Relaxed surfaces of TlPt2Se3 (P-3m1)

Miller indices refer to the conventional cell with roughly a = 7.5 Å, c = 6.0 Å. A slab's termination, or an adsorbate's site, needn't be the most stable one. Unless it was free, the lattice is the bulk crystal's, which may come from another functional.

A (0001) slab (8 Pt, 12 Se and 4 Tl atoms), relaxed in r2SCAN:
24
Lattice="7.4654 0 0 -3.7327 6.4652 0 0 0 24.5695" pbc="T T F"
Tl 0 4.31 7.247
Se 1.901 1.098 8.031
Se 5.564 1.098 8.031
Se 3.733 4.27 8.031
Pt 0 0 9.287
Pt 3.733 0.006 9.297
Pt 1.871 3.23 9.297
Pt 5.594 3.23 9.297
Se 0 2.187 10.542
Se -1.838 5.371 10.542
Se 1.838 5.371 10.542
Tl 3.733 2.155 11.377
Tl 0 4.31 13.192
Se 1.894 1.094 14.028
Se 5.571 1.094 14.028
Se 3.733 4.278 14.028
Pt 0 0 15.282
Pt -1.861 3.236 15.272
Pt 1.861 3.236 15.272
Pt 0 6.459 15.272
Se 0 2.195 16.538
Se -1.831 5.367 16.538
Se 1.831 5.367 16.538
Tl 3.733 2.155 17.322
